Crystal record: Cu2TeF6 (P-31m)

This crystal was built from Li2TeF6 (P-31m; itself a constructed crystal) by replacing Li by Cu.

How was it computed?
Structure relaxed by HSE06 in our DFT code. Relaxed separately: r2SCAN (our DFT code) and local-orbital LDA+U (SIESTA; U = 4.5 eV on Cu 3d).

Computing times, on virtual CPUs of a shared AMD EPYC server
Method | k-points | One run
HSE06 (our DFT code) | 6×6×6 | 41 s on 4 CPUs
r2SCAN (our DFT code) | 6×6×6 | 27 s on 1 CPU
LDA+U (SIESTA) | 6×6×6 | not given
rSCAN (GPAW) | 6×6×6 | not given
TASK (VASP) | 6×6×6 | not given
DD-RSH-CAM (our DFT code) | 4×4×3 | 49 s on 1 CPU
One run is the wall time to compute the 9-atom cell from scratch, at fixed geometry with those k-points, plus any analysis of its bands, orbitals and charges, which differs between methods. One run of DD-RSH-CAM (our DFT code) leaves out the run for its permittivity.

A machine-learned potential finds that this structure, once disturbed, distorts and gains at least 72 meV per atom. Spin-orbit coupling is left out of the properties listed below, though the crystal holds Te.

Where are the atoms?
The crystal is trigonal (P-31m). Its primitive cell in extended XYZ format, in Å:
9
Lattice="5.382 0 0 -2.691 4.661 0 0 0 5.0588" pbc="T T T"
Cu 0 3.107 0
Cu 2.691 1.554 0
F 1.678 0 1.291
F 3.704 0 3.768
F -0.839 1.454 1.291
F -1.852 3.207 3.768
F 1.852 3.207 1.291
F 0.839 1.454 3.768
Te 0 0 2.529

What does the calculation predict?
Property | HSE06 | r2SCAN | LDA+U
Band gap (eV) | 2.36 | 0.84 | n/a
Formation energy (eV/atom) | −1.596 | −1.627 | n/a
Volume per atom (Å³) | 14.10 | 13.42 | 12.94
Harmonic-mean electron mass (m_e) | n/a | 0.563 | n/a
Harmonic-mean hole mass (m_e) | n/a | 2.06 | n/a
Highest TO phonon at Γ (cm⁻¹) | 482 | 362 | 401

In HSE06 the gap is indirect. The hybrid DD-RSH-CAM in our DFT code disagrees on the band gap, giving 4.14 eV.

What is known of its stability?
At 0 K, HSE06 finds it unstable, with imaginary vibration at the zone centre (down to 197i cm⁻¹), though LDA+U finds no imaginary vibration at the zone centre.